Relaxed structures from a DFT study of an O vacancy near the interface of amorphous HfO2 on amorphous InGaZnO4

They can include metastable forms and reference structures, such as a clean host or a free molecule. Learned potentials proposed many of the starting structures, and made any amorphous part.

A periodic cell (Ga40Hf80In40O319Zn40), relaxed in HSE06:
519
Lattice="11 11 0 -11 11 0 0 0 26.3517" pbc="T T T"
O -4.94 8.446 0.098
O 6.064 8.445 0.109
O -3.053 12.104 0.064
O 7.881 12.147 0.097
In -9.29 9.322 0.246
In 1.702 9.413 0.286
O 4.353 5.773 0.426
O 4.382 16.743 0.371
O -5.81 11.119 0.486
O 5.208 11.096 0.473
O -7.564 8.299 0.636
O 3.426 8.347 0.647
Ga 0.879 4.338 0.709
Ga 0.821 15.312 0.692
O -0.67 16.56 0.808
In -1.388 2.14 0.907
O -0.549 5.667 0.899
Zn 5.226 13.034 0.888
Zn -5.778 13.049 1.018
In -1.323 13.024 0.969
O 0.176 8.046 1.138
O 0.19 18.928 1.138
Zn 6.93 7.448 1.546
O -3.302 9.801 1.495
O 7.698 9.838 1.515
O -3.768 5.468 1.58
Zn -4.018 7.534 1.584
O -3.826 16.395 1.658
In -6.155 9.575 1.797
In -1.288 9.542 1.933
In 4.833 9.634 1.874
O -10.275 10.275 1.864
In -9.118 12.027 1.912
O 1.819 16.382 1.902
In -1.303 20.442 1.86
O 0.729 2.812 1.962
O 1.851 5.345 1.989
O 0.757 10.341 1.966
O 0.711 13.783 1.971
In 3.609 6.653 2.148
Zn -3.726 11.603 2.057
Zn 7.312 11.639 2.096
In 1.97 12.048 2.147
O 3.644 13.262 2.11
In 3.639 17.621 2.116
Ga -1.982 5.544 2.212
O -7.37 13.156 2.217
Ga -2.006 16.49 2.179
O -2.226 7.456 2.334
O -2.279 18.426 2.303
Ga 0.63 6.762 2.429
O -4.427 13.385 2.437
O 6.401 13.41 2.504
Ga 0.673 17.757 2.501
O -1.758 3.71 2.57
O -1.793 14.651 2.647
O -1.733 11.85 2.723
O 9.212 12.008 2.749
Zn 6.174 15.305 2.68
O -5.66 7.759 2.764
O 5.327 7.765 2.755
O -7.792 10.448 2.805
Zn 3.005 3.818 2.885
O 3.224 10.446 2.885
Zn 2.95 14.883 2.864
Zn -4.769 15.205 2.927
O 1.992 7.794 3.082
O 2.024 18.815 3.108
O 4.548 15.995 3.329
O -5.135 10.811 3.387
O 5.891 10.899 3.41
O 4.553 4.931 3.488
O -0.526 5.925 3.633
Ga -9.327 9.604 3.573
Ga 1.712 9.577 3.599
Zn 4.798 12.55 3.597
O -0.569 16.927 3.594
Zn -6.735 11.929 3.697
In 0.13 3.856 3.767
In 0.05 14.825 3.78
Zn -2.844 13.412 3.883
Zn 8.291 13.514 3.862
O -0.776 20.25 3.92
O -0.791 9.277 3.982
O -9.794 11.542 4.107
O 1.303 11.587 4.275
O -3.348 5.919 4.486
In -1.947 7.573 4.541
O 1.917 15.104 4.49
O -3.382 16.922 4.534
In -1.965 18.568 4.515
O 2.018 3.983 4.564
In 10.174 11.305 4.606
In -5.288 7.032 4.698
In 5.747 7.071 4.673
In -0.769 11.334 4.661
Ga -4.178 10.29 4.842
Ga 6.774 10.33 4.901
O 3.666 6.805 5.005
O -3.811 8.543 4.993
O 7.17 8.576 5.012
O 3.638 17.645 5.038
O 4.093 13.493 5.142
O -4.219 14.23 5.085
O -0.747 2.633 5.173
O -0.811 13.59 5.192
O 7.12 14.132 5.22
O 8.206 11.48 5.323
O -2.83 11.572 5.256
O -8.95 9.351 5.424
O -7.259 12.647 5.402
O 1.914 9.247 5.457
In 3.63 4.799 5.554
In 3.66 15.577 5.554
Ga -3.668 4.787 5.902
Ga -3.769 15.784 5.938
In -8.995 11.567 6.086
Zn -5.561 13.084 6.067
Ga 2.948 18.896 6.126
Ga 2.935 7.927 6.205
Zn 5.586 13.234 6.163
O -5.331 5.496 6.304
O -5.049 11.008 6.322
O 5.901 11.134 6.323
In 2.101 11.36 6.255
O -5.386 16.599 6.357
O -1.119 18.448 6.441
O -1.14 7.43 6.484
O -0.052 21.693 6.514
O -0.044 10.67 6.553
O -6.319 8.393 6.729
O 4.563 8.576 6.842
Zn 0.32 8.702 6.79
Zn 0.352 19.745 6.757
Ga -0.353 3.013 6.935
Ga -0.339 13.975 6.934
Ga -3.283 11.887 7.082
Ga 7.752 11.959 7.085
O 1.75 7.314 7.435
Ga -6.192 10.072 7.431
Ga 4.525 10.372 7.364
O 0.06 15.696 7.422
O -2.676 15.846 7.42
O 1.751 18.386 7.408
O 0.08 4.707 7.499
O -2.672 4.877 7.461
O 1.008 1.881 7.582
O 3.301 4.403 7.567
Ga -1.229 6.029 7.614
O 3.263 15.442 7.614
Ga -1.237 17.035 7.564
Zn -5.509 6.865 7.702
Zn 5.489 7.084 7.684
O -7.913 10.672 7.696
O 0.981 12.842 7.651
O -1.801 13.093 7.74
O -4.528 13.172 7.718
O -1.788 2.138 7.767
O 6.502 13.184 7.812
O -2.59 10.551 8.134
Zn 1.735 16.555 8.067
Zn 1.763 5.529 8.189
O 8.395 10.618 8.168
In 10.378 11.353 8.448
In -0.626 11.337 8.459
O 7.134 7.304 8.643
O -3.912 7.265 8.715
O 0.435 9.443 8.861
In -3.121 14.334 8.921
O 0.548 20.507 8.852
In -3.202 3.42 8.955
O -5.358 10.357 9.018
O 5.466 10.395 8.976
Zn 2.05 2.25 9.125
Ga -6.534 15.354 9.054
O 4.565 6.245 9.21
In 7.413 9.224 9.227
Zn 2.064 13.155 9.159
In -3.604 9.18 9.274
Ga -8.674 9.969 9.25
Ga 4.159 15.478 9.29
O 4.445 17.391 9.27
O -0.778 17.618 9.314
O -0.924 6.64 9.383
Zn -5.479 12.296 9.459
Zn 5.507 12.332 9.469
O -7.017 13.62 9.513
O 3.931 13.604 9.576
O -4.788 15.385 9.921
O 3.572 8.717 10.025
O -7.45 8.861 10.027
Ga 1.954 9.551 9.993
O 6.061 15.445 10.023
Ga -0.424 8.306 10.056
O 2.366 16.318 10.147
Ga -0.167 19.292 10.055
O 2.184 5.564 10.188
O 2.179 11.297 10.3
O -8.867 11.458 10.264
O -3.797 12.849 10.297
O 7.166 12.919 10.327
O -0.892 11.904 10.415
O 10.088 11.905 10.405
In 6.416 6.524 10.486
Ga 3.348 6.94 10.494
Ga 3.086 18.081 10.547
In -4.753 6.569 10.553
O -1.982 14.902 10.61
O -1.794 19.987 10.573
O -2.081 3.93 10.68
O -1.938 9.111 10.672
Ga -1.481 5.649 10.85
Ga -1.352 16.625 10.769
O 1.382 2.78 10.894
O 1.156 8.176 11.04
O 6.415 8.751 11.019
Ga 4.851 9.803 11.035
O 1.421 13.633 10.97
O -4.642 8.744 11.123
Ga -6.201 9.806 11.136
O 1.317 18.837 11.066
O -6.013 11.629 11.312
In -2.635 11.565 11.388
O 5.069 11.604 11.355
In 8.329 11.632 11.378
In -7.642 12.847 11.548
Ga 1.661 4.426 11.633
Zn -10.36 11.601 11.55
Zn 0.654 11.739 11.607
In 3.433 12.788 11.597
O -2.804 17.382 11.592
O -2.913 6.44 11.652
Zn -4.223 14.253 11.684
Zn 6.763 14.335 11.71
Ga 1.7 15.315 11.659
O 4.668 6.648 11.84
O -0.081 5.189 11.931
O -6.515 6.697 11.89
O -0.011 16.125 11.913
O 3.477 3.927 12.082
O 3.505 14.857 12.158
In -1.189 3.221 12.523
In -1.224 14.232 12.513
In -2.404 19.424 12.527
In -2.546 8.441 12.617
O 0.264 10.057 12.62
O 0.278 20.941 12.563
O 4.146 9.352 12.721
O -6.9 9.372 12.797
Ga 4.505 5.151 12.868
O -3.073 13.117 12.898
O 7.924 13.139 12.917
Ga 4.436 16.186 12.905
Ga 1.033 19.313 12.948
Ga 0.944 8.397 12.991
O 8.102 10.474 13.022
O -2.975 10.492 13.077
O -4.795 15.449 13.131
O -0.208 1.571 13.185
O 6.161 15.498 13.172
O -0.694 7.515 13.346
O -8.368 12.044 13.314
O 2.635 12.008 13.334
O -0.238 12.623 13.25
O -0.626 18.456 13.334
O 1.936 6.765 13.385
Zn 5.494 8.243 13.424
Zn -5.589 8.206 13.465
O 1.988 17.708 13.461
O 1.174 3.945 13.579
O 1.221 14.928 13.607
Zn -3.306 5.781 13.741
Zn -3.269 16.782 13.702
O 7.2 7.617 13.77
O -3.886 7.603 13.883
O -1.644 4.617 14.008
Zn 10.286 10.725 13.958
Zn -0.741 10.774 14.007
O -1.624 15.62 14.003
Hf 0.191 5.749 14.108
Zn 3.271 10.304 14.129
Hf 0.229 16.715 14.126
Zn -7.788 10.338 14.162
Hf 1.435 2.146 14.464
Hf 1.45 13.133 14.486
Hf 7.426 11.969 14.641
O 4.247 5.518 14.669
O 1.805 8.878 14.737
Hf -3.584 11.975 14.658
O 4.239 16.518 14.724
O 1.802 19.855 14.762
O -5.341 13.271 15.105
O 5.656 13.255 15.099
Hf 2.961 7.165 15.21
O -6.324 8.222 15.335
O 4.704 8.209 15.277
Hf 2.962 18.15 15.276
O -2.038 10.906 15.431
O 8.974 10.897 15.392
Hf -5.355 15.248 15.421
Hf 5.644 15.234 15.42
O -10.328 11.334 15.51
O 0.677 11.343 15.537
O -3.68 5.192 15.699
O -4.924 10.841 15.738
O 6.087 10.826 15.715
O -2.544 13.38 15.715
O 8.441 13.365 15.72
O -3.675 16.202 15.656
O 1.632 5.703 15.775
O -8.116 13.636 15.845
O 1.639 16.663 15.835
O 0.099 2.807 15.923
O -0.808 6.025 15.905
O 2.898 13.626 15.858
O 0.125 13.817 15.947
O -0.799 17.024 15.905
O 3.354 10.725 16.036
O -7.671 10.757 16.059
Hf -1.818 4.279 16.203
Hf -1.827 15.295 16.2
Hf -6.475 12.26 16.544
Hf 4.521 12.251 16.535
Hf -0.99 1.171 16.57
Hf -0.981 12.188 16.591
Hf 5.826 9.03 16.747
Hf -9.699 9.749 16.723
Hf 1.314 9.749 16.716
Hf -5.165 9.032 16.766
O -3.479 8.063 16.924
O 7.513 8.064 16.935
O 2.41 7.869 17.1
O -0.188 8.271 17.127
O 2.388 18.864 17.148
O -0.207 19.27 17.14
O -5.62 15.304 17.348
Hf 0.608 6.422 17.424
O 5.369 15.291 17.351
Hf 0.586 17.421 17.444
Hf 1.772 3.354 17.483
Hf 1.763 14.367 17.483
O -0.106 4.35 17.639
O -0.127 15.355 17.659
O -0.511 10.616 17.819
O 10.493 10.619 17.81
O -5.898 7.417 17.913
O 5.091 7.415 17.894
O -2.684 4.625 17.967
O -5.134 12.489 18.047
O 5.849 12.477 18.039
O -2.704 15.644 17.957
Hf -1.955 8.766 18.127
Hf -1.96 19.772 18.143
Hf -4.249 6.109 18.153
Hf -4.254 17.128 18.171
O -1.651 1.991 18.294
O 2.27 10.279 18.342
O -1.676 12.988 18.302
O -7.518 13.284 18.259
O 3.465 13.282 18.266
O -8.742 10.273 18.357
O 2.113 5.159 18.526
O -5.897 9.939 18.5
O 5.113 9.93 18.49
O -3.032 10.409 18.565
O 7.974 10.428 18.562
O 2.095 16.16 18.554
O 1.045 1.992 18.663
O 1.024 12.997 18.656
Hf -7.454 8.517 19.011
Hf 3.556 8.515 18.999
O -2.865 7.19 19.184
Hf -5.771 14.224 19.165
Hf 5.213 14.215 19.154
O -2.878 18.211 19.215
Hf -1.15 3.782 19.3
O -0.394 6.138 19.306
Hf -1.166 14.774 19.307
O -0.412 17.161 19.322
Hf -1.312 11.418 19.643
Hf 9.682 11.42 19.643
O -5.147 5.292 19.701
O 1.681 7.779 19.662
Hf -4.675 11.262 19.738
Hf 6.323 11.263 19.741
Hf -8.428 11.852 19.686
Hf 2.556 11.853 19.687
O -5.162 16.311 19.707
O 1.671 18.792 19.698
O -1.009 8.957 19.959
O -1.013 20.011 19.968
O -4.151 13.535 20.188
O 6.842 13.508 20.161
Hf 1.394 5.777 20.357
O -6.427 12.289 20.369
O 4.56 12.284 20.368
Hf 1.377 16.786 20.37
O -2.34 4.783 20.533
O -2.365 15.781 20.522
O -6.734 7.606 20.645
O 4.27 7.61 20.643
O -7.989 9.941 20.612
O 3.01 9.932 20.598
O -10.463 11.188 20.618
O 0.539 11.166 20.602
O -1.271 2.202 20.737
O 0.445 4.042 20.713
O -1.26 13.194 20.732
O 0.411 15.06 20.735
O -6.825 14.839 20.793
O 4.175 14.84 20.79
Hf -1.724 6.702 20.891
O -2.882 11.188 20.916
O 8.116 11.188 20.925
Hf -1.743 17.68 20.917
Hf 0.813 9.125 21.016
Hf 0.803 20.141 21.034
O -5 9.933 21.422
O 6.002 9.93 21.426
O -8.708 13.002 21.39
O 2.273 13.011 21.387
Hf 4.677 5.736 21.591
Hf 4.677 16.736 21.585
Hf -3.476 3.57 21.717
O 0.183 7.038 21.723
O 0.157 18.048 21.745
O -3.076 7.846 21.836
Hf -3.457 14.577 21.757
Hf 0.399 2.239 21.863
Hf 0.386 13.254 21.892
O -3.058 18.841 21.882
O 2.556 5.945 21.971
O 2.548 16.949 21.973
Hf -6.802 9.246 22.244
Hf 4.202 9.236 22.234
O -4.478 5.236 22.272
Hf -6.855 13.344 22.324
Hf 4.132 13.344 22.317
O -4.49 16.232 22.288
Hf -3.088 9.788 22.372
Hf 7.912 9.793 22.396
O 2.087 8.706 22.585
O -0.92 9.553 22.553
O 2.084 19.707 22.596
O -0.928 20.578 22.584
O -2.026 5.673 22.835
O -6.925 11.247 22.843
O 4.05 11.242 22.831
O -2.063 16.607 22.849
O 6.174 13.449 22.876
O -4.809 13.454 22.904
O -5.915 7.413 23.062
O 5.098 7.402 23.068
O -2.262 2.91 23.195
O 4.153 4.292 23.209
O -2.205 13.846 23.183
O 4.152 15.303 23.199
Hf 1.551 6.982 23.434
Hf 1.539 17.98 23.435
O 0.608 0.83 23.458
O 0.426 3.401 23.512
Hf -3.725 6.754 23.533
O 0.613 11.823 23.459
O 0.445 14.397 23.538
Hf -3.762 17.749 23.567
O -2.473 11.122 24.005
O 8.522 11.146 24.037
O -3.759 8.79 24.087
O 7.233 8.811 24.108
Hf -1.284 4.44 24.294
O -7.744 13.113 24.293
O 3.275 13.125 24.3
Hf -1.282 15.401 24.304
Hf -0.58 10.395 24.357
Hf 10.406 10.427 24.382
O -7.016 9.294 24.484
O 3.993 9.282 24.463
Hf -3.606 12.979 24.539
Hf 7.349 13.017 24.545
O 0.115 6.042 24.573
O -4.86 11.344 24.601
O 6.132 11.359 24.595
O 0.097 17.026 24.564
O 2.967 6.37 24.682
O 2.965 17.365 24.674
O -5.086 5.906 24.844
O 5.873 5.884 24.892
O 0.647 8.65 24.901
Hf 4.133 11.241 24.856
Hf -6.859 11.258 24.876
O 0.627 19.64 24.897
Hf 1.212 2.081 24.993
Hf 1.227 13.021 25.031
Hf 3.993 4.397 25.171
O -2.474 6.391 25.229
Hf 3.962 15.377 25.156
O -2.523 17.449 25.231
Hf -6.401 7.451 25.275
Hf 4.577 7.469 25.319
O -2.835 14.689 25.427
O -2.761 3.656 25.505
O 5.57 14.145 25.714
Hf -0.815 7.306 25.841
O -1.698 9.238 25.837
Hf -3.691 10.039 25.77
Hf 7.281 10.056 25.799
O -5.485 14.133 25.796
Hf -0.839 18.266 25.838
O -0.19 0.825 25.928
O -0.267 3.371 25.915
O -0.156 11.714 25.936
O -0.309 14.261 25.922
O -1.682 20.259 25.889
O 2.258 3.708 25.995
O 2.213 14.714 25.968
Zn -4.124 4.866 26.142
O -8.617 11.376 26.124
O 2.413 11.39 26.109
Zn -4.202 15.791 26.221
